Relaxed structures from a DFT study of these cases:
- a 2-atom Ru cluster on W(110), with half a layer of O in threefold hollows (2×1)
- a single Ru adatom on W(110), with half a layer of O in threefold hollows (2×1)
- a 3-atom Ru cluster on W(110), with half a layer of O in threefold hollows (2×1)

They can include metastable forms and reference structures, such as a clean host or a free molecule. Learned potentials proposed many of the starting structures, and made any amorphous part.

A slab (O8RuW64), relaxed in r2SCAN+rVV10 with the first 32 atoms held:
73
Lattice="10.9511 0 0 -3.6504 10.3248 0 0 0 26.4" pbc="T T F"
W 0.913 1.291 2
W 3.65 1.291 2
W 6.388 1.291 2
W 9.126 1.291 2
W 0 3.872 2
W 2.738 3.872 2
W 5.476 3.872 2
W 8.213 3.872 2
W -0.913 6.453 2
W 1.825 6.453 2
W 4.563 6.453 2
W 7.301 6.453 2
W -1.825 9.034 2
W 0.913 9.034 2
W 3.65 9.034 2
W 6.388 9.034 2
W 0 0 4.235
W 2.738 0 4.235
W 5.476 0 4.235
W 8.213 0 4.235
W -0.913 2.581 4.235
W 1.825 2.581 4.235
W 4.563 2.581 4.235
W 7.301 2.581 4.235
W -1.825 5.162 4.235
W 0.913 5.162 4.235
W 3.65 5.162 4.235
W 6.388 5.162 4.235
W -2.738 7.744 4.235
W 0 7.744 4.235
W 2.738 7.744 4.235
W 5.476 7.744 4.235
W 8.205 3.887 6.449
W 7.289 6.468 6.444
W 6.359 9.039 6.442
W 0.909 1.287 6.508
W 3.637 1.299 6.505
W 6.37 1.315 6.513
W 9.107 1.3 6.452
W -0.004 3.875 6.49
W 2.734 3.867 6.481
W 5.489 3.908 6.469
W -0.916 6.453 6.494
W 1.811 6.461 6.467
W 4.548 6.469 6.497
W -1.847 9.026 6.473
W 0.885 9.044 6.477
W 3.625 9.051 6.499
W 10.83 0.063 8.65
W 9.964 2.664 8.64
W 8.101 7.813 8.633
W 5.356 0.084 8.742
W 7.339 2.575 8.707
W 4.55 2.725 8.735
W 0.954 5.106 8.715
W 6.421 5.174 8.687
W 9.052 5.234 8.653
W 3.579 5.252 8.667
W 0.011 7.69 8.716
W 5.481 7.734 8.707
W 2.632 7.864 8.671
W -0.955 10.226 8.75
W 4.553 10.305 8.706
W 1.859 2.499 8.783
O -0.478 6.035 9.85
O 4.992 6.089 9.849
O 1.203 0.789 9.921
O 6.867 0.934 9.886
O 0.447 3.463 9.865
O 6.046 3.596 9.888
O -1.443 8.558 9.864
O 4.074 8.655 9.868
Ru 3.736 1.443 10.455

A slab (O8RuW64), relaxed in RPBE with the first 32 atoms held:
73
Lattice="10.9511 0 0 -3.6504 10.3248 0 0 0 26.4" pbc="T T F"
W 0.913 1.291 2
W 3.65 1.291 2
W 6.388 1.291 2
W 9.126 1.291 2
W 0 3.872 2
W 2.738 3.872 2
W 5.476 3.872 2
W 8.213 3.872 2
W -0.913 6.453 2
W 1.825 6.453 2
W 4.563 6.453 2
W 7.301 6.453 2
W -1.825 9.034 2
W 0.913 9.034 2
W 3.65 9.034 2
W 6.388 9.034 2
W 0 0 4.235
W 2.738 0 4.235
W 5.476 0 4.235
W 8.213 0 4.235
W -0.913 2.581 4.235
W 1.825 2.581 4.235
W 4.563 2.581 4.235
W 7.301 2.581 4.235
W -1.825 5.162 4.235
W 0.913 5.162 4.235
W 3.65 5.162 4.235
W 6.388 5.162 4.235
W -2.738 7.744 4.235
W 0 7.744 4.235
W 2.738 7.744 4.235
W 5.476 7.744 4.235
W 9.106 1.302 6.495
W -0.005 3.875 6.537
W 2.73 3.869 6.527
W 5.485 3.902 6.518
W 8.202 3.888 6.493
W -0.917 6.454 6.542
W 1.809 6.462 6.511
W 4.547 6.466 6.544
W 7.287 6.468 6.487
W -1.846 9.03 6.521
W 0.884 9.046 6.527
W 3.624 9.05 6.547
W 6.359 9.039 6.483
W 0.907 1.29 6.553
W 3.636 1.3 6.56
W 6.371 1.313 6.563
W 10.827 0.066 8.729
W 9.962 2.672 8.724
W 9.048 5.24 8.735
W 3.572 5.255 8.749
W 8.098 7.821 8.716
W 5.359 0.088 8.846
W 7.33 2.584 8.792
W 4.536 2.712 8.823
W 0.943 5.114 8.803
W 6.411 5.174 8.773
W -0.001 7.703 8.803
W 5.471 7.739 8.79
W 2.63 7.864 8.756
W 4.547 10.313 8.79
W 1.849 2.51 8.873
W -0.953 10.246 8.855
O 1.166 0.793 10.046
O 6.881 0.945 10.018
O 0.438 3.474 9.999
O 6.054 3.603 10.018
O -0.483 6.044 9.974
O 4.989 6.092 9.973
O -1.452 8.565 9.993
O 4.075 8.659 9.992
Ru 3.759 1.438 10.609

A slab (O8RuW64), relaxed in PBEsol with the first 32 atoms held:
73
Lattice="10.9511 0 0 -3.6504 10.3248 0 0 0 26.4" pbc="T T F"
W 0.913 1.291 2
W 3.65 1.291 2
W 6.388 1.291 2
W 9.126 1.291 2
W 0 3.872 2
W 2.738 3.872 2
W 5.476 3.872 2
W 8.213 3.872 2
W -0.913 6.453 2
W 1.825 6.453 2
W 4.563 6.453 2
W 7.301 6.453 2
W -1.825 9.034 2
W 0.913 9.034 2
W 3.65 9.034 2
W 6.388 9.034 2
W 0 0 4.235
W 2.738 0 4.235
W 5.476 0 4.235
W 8.213 0 4.235
W -0.913 2.581 4.235
W 1.825 2.581 4.235
W 4.563 2.581 4.235
W 7.301 2.581 4.235
W -1.825 5.162 4.235
W 0.913 5.162 4.235
W 3.65 5.162 4.235
W 6.388 5.162 4.235
W -2.738 7.744 4.235
W 0 7.744 4.235
W 2.738 7.744 4.235
W 5.476 7.744 4.235
W 9.105 1.301 6.441
W 8.206 3.89 6.438
W 7.288 6.47 6.432
W 6.357 9.043 6.434
W 0.907 1.285 6.497
W 3.634 1.303 6.496
W 6.368 1.319 6.498
W -0.003 3.873 6.474
W 2.735 3.867 6.476
W 5.49 3.914 6.453
W -0.918 6.451 6.48
W 1.811 6.463 6.457
W 4.545 6.474 6.483
W -1.849 9.023 6.458
W 0.881 9.046 6.466
W 3.621 9.055 6.484
W 10.821 0.067 8.631
W 9.968 2.666 8.618
W 9.054 5.236 8.631
W 3.582 5.272 8.649
W 8.094 7.809 8.615
W 5.339 0.105 8.716
W 7.335 2.583 8.681
W 4.571 2.77 8.711
W 0.948 5.105 8.686
W 6.414 5.188 8.662
W 0 7.683 8.69
W 5.467 7.744 8.683
W 2.629 7.879 8.651
W -0.987 10.197 8.719
W 4.535 10.311 8.681
W 1.861 2.487 8.769
O 0.458 3.455 9.839
O -0.471 6.028 9.828
O 5.001 6.101 9.833
O -1.445 8.542 9.848
O 4.072 8.662 9.849
O 1.216 0.781 9.905
O 6.858 0.941 9.859
O 6.062 3.608 9.871
Ru 3.716 1.45 10.386

A slab (O8Ru2W64, net moment 1.4 μB), relaxed in r2SCAN+rVV10 with the first 32 atoms held:
74
Lattice="10.9511 0 0 -3.6504 10.3248 0 0 0 26.4" pbc="T T F"
W 0.913 1.291 2
W 3.65 1.291 2
W 6.388 1.291 2
W 9.126 1.291 2
W 0 3.872 2
W 2.738 3.872 2
W 5.476 3.872 2
W 8.213 3.872 2
W -0.913 6.453 2
W 1.825 6.453 2
W 4.563 6.453 2
W 7.301 6.453 2
W -1.825 9.034 2
W 0.913 9.034 2
W 3.65 9.034 2
W 6.388 9.034 2
W 0 0 4.235
W 2.738 0 4.235
W 5.476 0 4.235
W 8.213 0 4.235
W -0.913 2.581 4.235
W 1.825 2.581 4.235
W 4.563 2.581 4.235
W 7.301 2.581 4.235
W -1.825 5.162 4.235
W 0.913 5.162 4.235
W 3.65 5.162 4.235
W 6.388 5.162 4.235
W -2.738 7.744 4.235
W 0 7.744 4.235
W 2.738 7.744 4.235
W 5.476 7.744 4.235
W 9.14 1.325 6.44
W 3.641 9.014 6.435
W 0.919 1.3 6.509
W 3.643 1.295 6.477
W 6.373 1.31 6.481
W 0.008 3.894 6.488
W 2.738 3.869 6.466
W 5.453 3.891 6.497
W 8.194 3.894 6.471
W 1.811 6.446 6.454
W -0.931 6.463 6.496
W 4.536 6.47 6.517
W 7.267 6.476 6.468
W -1.842 9.048 6.49
W 0.915 9.024 6.48
W 6.369 9.056 6.467
W 8.195 0.04 8.58
W 7.336 2.6 8.65
W 1.849 10.292 8.611
W 10.87 0.106 8.746
W 1.805 2.586 8.686
W 4.521 2.586 8.731
W 9.952 2.66 8.695
W 0.913 5.121 8.698
W 3.568 5.181 8.661
W 6.397 5.151 8.724
W 9.03 5.256 8.671
W -0.019 7.683 8.704
W 8.082 7.866 8.651
W -0.881 10.302 8.745
W 2.604 7.746 8.83
W 5.438 7.778 8.76
O 4.245 0.894 9.898
O 1.412 0.953 9.894
O 0.449 3.511 9.886
O 5.98 3.49 9.88
O -0.507 6.045 9.861
O 4.979 6.064 9.854
O -1.382 8.608 9.86
Ru 9.108 1.154 10.552
Ru 3.895 9.182 10.558
O 2.688 7.671 10.717

A slab (O8Ru2W64), relaxed in r2SCAN+rVV10 with the first 32 atoms held:
74
Lattice="10.9511 0 0 -3.6504 10.3248 0 0 0 26.4" pbc="T T F"
W 0.913 1.291 2
W 3.65 1.291 2
W 6.388 1.291 2
W 9.126 1.291 2
W 0 3.872 2
W 2.738 3.872 2
W 5.476 3.872 2
W 8.213 3.872 2
W -0.913 6.453 2
W 1.825 6.453 2
W 4.563 6.453 2
W 7.301 6.453 2
W -1.825 9.034 2
W 0.913 9.034 2
W 3.65 9.034 2
W 6.388 9.034 2
W 0 0 4.235
W 2.738 0 4.235
W 5.476 0 4.235
W 8.213 0 4.235
W -0.913 2.581 4.235
W 1.825 2.581 4.235
W 4.563 2.581 4.235
W 7.301 2.581 4.235
W -1.825 5.162 4.235
W 0.913 5.162 4.235
W 3.65 5.162 4.235
W 6.388 5.162 4.235
W -2.738 7.744 4.235
W 0 7.744 4.235
W 2.738 7.744 4.235
W 5.476 7.744 4.235
W 6.368 9.021 6.443
W 0.917 1.298 6.496
W 3.622 1.311 6.503
W 6.386 1.296 6.513
W 9.124 1.284 6.488
W 0.009 3.895 6.451
W 2.765 3.901 6.466
W 5.49 3.875 6.516
W 8.221 3.863 6.465
W 7.306 6.449 6.472
W -0.944 6.472 6.489
W 1.812 6.458 6.458
W 4.578 6.452 6.485
W -1.849 9.048 6.501
W 3.618 9.014 6.455
W 0.872 9.057 6.462
W 0.882 5.218 8.593
W 2.659 7.801 8.621
W 10.813 0.005 8.695
W 5.413 0.056 8.652
W -0.882 2.646 8.677
W 1.846 2.708 8.687
W 6.448 5.076 8.707
W -1.812 5.174 8.687
W 3.595 5.24 8.727
W 5.512 7.648 8.695
W 0.018 7.787 8.708
W 8.132 7.841 8.67
W 4.536 10.168 8.713
W 2.661 0.051 8.828
W 7.395 2.518 8.75
W 4.577 2.57 8.756
O 6.838 0.813 9.933
O 5.979 3.448 9.918
O 2.207 4.388 9.896
O 5.06 6.018 9.877
O -0.443 6.132 9.855
O 4.069 8.508 9.86
O -1.371 8.669 9.898
O 3.105 1.728 10.027
Ru 9.165 1.239 10.485
Ru 0.789 1.385 10.47

A slab (O8Ru2W64, net moment 0.7 μB), relaxed in RPBE with the first 32 atoms held:
74
Lattice="10.9511 0 0 -3.6504 10.3248 0 0 0 26.4" pbc="T T F"
W 0.913 1.291 2
W 3.65 1.291 2
W 6.388 1.291 2
W 9.126 1.291 2
W 0 3.872 2
W 2.738 3.872 2
W 5.476 3.872 2
W 8.213 3.872 2
W -0.913 6.453 2
W 1.825 6.453 2
W 4.563 6.453 2
W 7.301 6.453 2
W -1.825 9.034 2
W 0.913 9.034 2
W 3.65 9.034 2
W 6.388 9.034 2
W 0 0 4.235
W 2.738 0 4.235
W 5.476 0 4.235
W 8.213 0 4.235
W -0.913 2.581 4.235
W 1.825 2.581 4.235
W 4.563 2.581 4.235
W 7.301 2.581 4.235
W -1.825 5.162 4.235
W 0.913 5.162 4.235
W 3.65 5.162 4.235
W 6.388 5.162 4.235
W -2.738 7.744 4.235
W 0 7.744 4.235
W 2.738 7.744 4.235
W 5.476 7.744 4.235
W 3.641 1.296 6.522
W 6.372 1.309 6.52
W 9.137 1.326 6.489
W 0.006 3.893 6.534
W 2.737 3.871 6.511
W 5.452 3.89 6.544
W 8.193 3.896 6.515
W -0.931 6.463 6.541
W 1.81 6.451 6.503
W 7.265 6.477 6.51
W -1.844 9.048 6.538
W 0.911 9.025 6.527
W 3.637 9.014 6.485
W 6.365 9.056 6.514
W 0.916 1.299 6.559
W 4.537 6.47 6.568
W 8.185 0.043 8.672
W 7.324 2.604 8.731
W 3.561 5.186 8.743
W 9.019 5.267 8.749
W 8.078 7.871 8.737
W 1.84 10.302 8.692
W 10.866 0.111 8.84
W 1.8 2.592 8.774
W 4.518 2.587 8.818
W 9.945 2.667 8.789
W 0.9 5.13 8.783
W 6.383 5.155 8.81
W -0.039 7.691 8.79
W -0.89 10.313 8.836
W 2.592 7.748 8.944
W 5.426 7.785 8.853
O 4.248 0.894 10.027
O 1.41 0.96 10.021
O 0.456 3.521 10.011
O 5.981 3.487 10.009
O -0.519 6.047 9.985
O 4.976 6.069 9.986
O -1.393 8.618 9.991
Ru 9.094 1.162 10.667
Ru 3.864 9.201 10.681
O 2.641 7.672 10.85

A slab (O8Ru2W64), relaxed in PBEsol with the first 32 atoms held:
74
Lattice="10.9511 0 0 -3.6504 10.3248 0 0 0 26.4" pbc="T T F"
W 0.913 1.291 2
W 3.65 1.291 2
W 6.388 1.291 2
W 9.126 1.291 2
W 0 3.872 2
W 2.738 3.872 2
W 5.476 3.872 2
W 8.213 3.872 2
W -0.913 6.453 2
W 1.825 6.453 2
W 4.563 6.453 2
W 7.301 6.453 2
W -1.825 9.034 2
W 0.913 9.034 2
W 3.65 9.034 2
W 6.388 9.034 2
W 0 0 4.235
W 2.738 0 4.235
W 5.476 0 4.235
W 8.213 0 4.235
W -0.913 2.581 4.235
W 1.825 2.581 4.235
W 4.563 2.581 4.235
W 7.301 2.581 4.235
W -1.825 5.162 4.235
W 0.913 5.162 4.235
W 3.65 5.162 4.235
W 6.388 5.162 4.235
W -2.738 7.744 4.235
W 0 7.744 4.235
W 2.738 7.744 4.235
W 5.476 7.744 4.235
W 9.142 1.331 6.431
W 1.807 6.445 6.442
W 3.635 9.01 6.422
W 0.92 1.3 6.494
W 3.643 1.296 6.464
W 6.37 1.311 6.469
W 0.008 3.894 6.478
W 2.738 3.871 6.455
W 5.45 3.892 6.483
W 8.194 3.897 6.462
W -0.935 6.463 6.481
W 4.537 6.467 6.503
W 7.265 6.479 6.455
W -1.843 9.047 6.477
W 0.91 9.024 6.47
W 6.368 9.055 6.457
W 8.192 0.041 8.548
W 7.326 2.609 8.626
W 3.567 5.19 8.638
W 9.024 5.272 8.646
W 8.087 7.879 8.637
W 1.847 10.291 8.597
W 10.878 0.121 8.722
W 1.801 2.591 8.661
W 4.521 2.58 8.71
W 9.952 2.667 8.693
W 0.902 5.131 8.676
W 6.387 5.153 8.694
W -0.032 7.686 8.679
W 5.425 7.779 8.738
W -0.883 10.309 8.725
W 2.596 7.735 8.801
O -0.509 6.049 9.84
O 4.987 6.068 9.832
O -1.383 8.618 9.846
O 4.241 0.896 9.876
O 1.418 0.961 9.871
O 0.459 3.522 9.862
O 5.978 3.495 9.854
Ru 9.085 1.157 10.483
Ru 3.868 9.183 10.504
O 2.697 7.658 10.685

A slab (O8Ru3W64, net moment 2.8 μB), relaxed in r2SCAN+rVV10 with the first 32 atoms held:
75
Lattice="10.9511 0 0 -3.6504 10.3248 0 0 0 26.4" pbc="T T F"
W 0.913 1.291 2
W 3.65 1.291 2
W 6.388 1.291 2
W 9.126 1.291 2
W 0 3.872 2
W 2.738 3.872 2
W 5.476 3.872 2
W 8.213 3.872 2
W -0.913 6.453 2
W 1.825 6.453 2
W 4.563 6.453 2
W 7.301 6.453 2
W -1.825 9.034 2
W 0.913 9.034 2
W 3.65 9.034 2
W 6.388 9.034 2
W 0 0 4.235
W 2.738 0 4.235
W 5.476 0 4.235
W 8.213 0 4.235
W -0.913 2.581 4.235
W 1.825 2.581 4.235
W 4.563 2.581 4.235
W 7.301 2.581 4.235
W -1.825 5.162 4.235
W 0.913 5.162 4.235
W 3.65 5.162 4.235
W 6.388 5.162 4.235
W -2.738 7.744 4.235
W 0 7.744 4.235
W 2.738 7.744 4.235
W 5.476 7.744 4.235
W 0.919 1.321 6.481
W 3.648 1.297 6.472
W 6.381 1.294 6.472
W 9.135 1.315 6.456
W -0.003 3.902 6.463
W 2.743 3.865 6.45
W 5.468 3.876 6.484
W 8.204 3.884 6.477
W 1.802 6.444 6.458
W 4.539 6.44 6.492
W -0.952 6.476 6.496
W 7.262 6.481 6.48
W 0.903 9.038 6.477
W 3.639 9.01 6.459
W -1.858 9.061 6.504
W 6.361 9.052 6.508
W 1.851 10.303 8.643
W 2.761 0.01 8.74
W 8.172 0.011 8.664
W -0.028 0.182 8.747
W 1.812 2.63 8.663
W 4.533 2.579 8.73
W 7.321 2.551 8.655
W -0.961 2.741 8.704
W 3.577 5.131 8.657
W 6.405 5.123 8.707
W 0.899 5.173 8.703
W 9.049 5.307 8.675
W 2.602 7.734 8.71
W -0.084 7.756 8.687
W 5.385 7.659 8.791
W 8.049 7.899 8.76
O 4.226 0.911 9.912
O 1.45 1.022 9.892
O 6 3.458 9.885
O 0.518 3.557 9.9
O 5.002 5.976 9.874
O -0.493 6.127 9.874
O 2.311 6.06 9.91
O -1.387 8.673 9.915
Ru 9.042 1.42 10.508
Ru 3.567 9.026 10.518
Ru 6.235 9.189 10.565

A slab (O8Ru3W64, net moment 1.3 μB), relaxed in RPBE with the first 32 atoms held:
75
Lattice="10.9511 0 0 -3.6504 10.3248 0 0 0 26.4" pbc="T T F"
W 0.913 1.291 2
W 3.65 1.291 2
W 6.388 1.291 2
W 9.126 1.291 2
W 0 3.872 2
W 2.738 3.872 2
W 5.476 3.872 2
W 8.213 3.872 2
W -0.913 6.453 2
W 1.825 6.453 2
W 4.563 6.453 2
W 7.301 6.453 2
W -1.825 9.034 2
W 0.913 9.034 2
W 3.65 9.034 2
W 6.388 9.034 2
W 0 0 4.235
W 2.738 0 4.235
W 5.476 0 4.235
W 8.213 0 4.235
W -0.913 2.581 4.235
W 1.825 2.581 4.235
W 4.563 2.581 4.235
W 7.301 2.581 4.235
W -1.825 5.162 4.235
W 0.913 5.162 4.235
W 3.65 5.162 4.235
W 6.388 5.162 4.235
W -2.738 7.744 4.235
W 0 7.744 4.235
W 2.738 7.744 4.235
W 5.476 7.744 4.235
W 0.917 1.321 6.528
W 3.648 1.298 6.52
W 6.382 1.292 6.513
W 9.133 1.316 6.508
W -0.004 3.903 6.504
W 2.742 3.868 6.496
W 5.467 3.875 6.532
W 8.2 3.886 6.521
W 1.799 6.446 6.502
W 4.539 6.442 6.541
W -0.954 6.479 6.54
W 7.257 6.483 6.526
W 0.899 9.039 6.524
W 3.638 9.011 6.511
W -1.86 9.063 6.553
W 6.36 9.054 6.558
W 7.316 2.541 8.746
W 3.573 5.133 8.749
W 1.852 10.307 8.736
W 2.752 0.026 8.832
W 8.175 0.003 8.754
W -0.031 0.212 8.841
W 1.808 2.639 8.754
W 4.527 2.577 8.816
W -0.963 2.764 8.783
W 6.39 5.118 8.791
W 0.881 5.186 8.791
W 9.035 5.32 8.753
W 2.588 7.73 8.796
W -0.104 7.765 8.775
W 5.364 7.648 8.889
W 8.032 7.918 8.856
O 4.233 0.911 10.045
O 1.45 1.037 10.027
O 6.004 3.451 10.012
O 0.527 3.57 10.025
O 2.303 6.044 10.037
O 5.002 5.968 10.011
O -0.514 6.129 9.998
O -1.393 8.685 10.047
Ru 9.017 1.487 10.615
Ru 3.496 9.034 10.635
Ru 6.198 9.209 10.661

A slab (O8Ru3W64), relaxed in PBEsol with the first 32 atoms held:
75
Lattice="10.9511 0 0 -3.6504 10.3248 0 0 0 26.4" pbc="T T F"
W 0.913 1.291 2
W 3.65 1.291 2
W 6.388 1.291 2
W 9.126 1.291 2
W 0 3.872 2
W 2.738 3.872 2
W 5.476 3.872 2
W 8.213 3.872 2
W -0.913 6.453 2
W 1.825 6.453 2
W 4.563 6.453 2
W 7.301 6.453 2
W -1.825 9.034 2
W 0.913 9.034 2
W 3.65 9.034 2
W 6.388 9.034 2
W 0 0 4.235
W 2.738 0 4.235
W 5.476 0 4.235
W 8.213 0 4.235
W -0.913 2.581 4.235
W 1.825 2.581 4.235
W 4.563 2.581 4.235
W 7.301 2.581 4.235
W -1.825 5.162 4.235
W 0.913 5.162 4.235
W 3.65 5.162 4.235
W 6.388 5.162 4.235
W -2.738 7.744 4.235
W 0 7.744 4.235
W 2.738 7.744 4.235
W 5.476 7.744 4.235
W -0.004 3.91 6.443
W 2.742 3.867 6.432
W 1.794 6.443 6.439
W 0.92 1.33 6.464
W 3.651 1.299 6.461
W 6.38 1.292 6.458
W 9.137 1.319 6.451
W 5.469 3.873 6.472
W 8.202 3.882 6.475
W 4.535 6.436 6.475
W -0.961 6.484 6.478
W 7.254 6.483 6.474
W 0.903 9.04 6.476
W 3.637 9.002 6.451
W -1.861 9.068 6.49
W 6.366 9.051 6.494
W 1.816 2.649 8.642
W 3.569 5.12 8.633
W 4.543 10.301 8.601
W 2.756 0.026 8.721
W 0 0.258 8.731
W 7.317 2.515 8.664
W 4.528 2.571 8.704
W -0.943 2.793 8.687
W 6.394 5.098 8.681
W 0.872 5.196 8.674
W 9.038 5.333 8.652
W 2.576 7.701 8.695
W -0.114 7.764 8.665
W 8.011 7.948 8.749
W 1.868 10.313 8.651
W 5.335 7.604 8.781
O 4.226 0.914 9.893
O 1.477 1.056 9.886
O 5.997 3.445 9.859
O 0.532 3.58 9.878
O 4.995 5.931 9.864
O 2.301 6.037 9.884
O -0.504 6.135 9.858
O -1.4 8.69 9.892
Ru 8.988 1.501 10.423
Ru 3.433 9.06 10.446
Ru 6.14 9.241 10.394
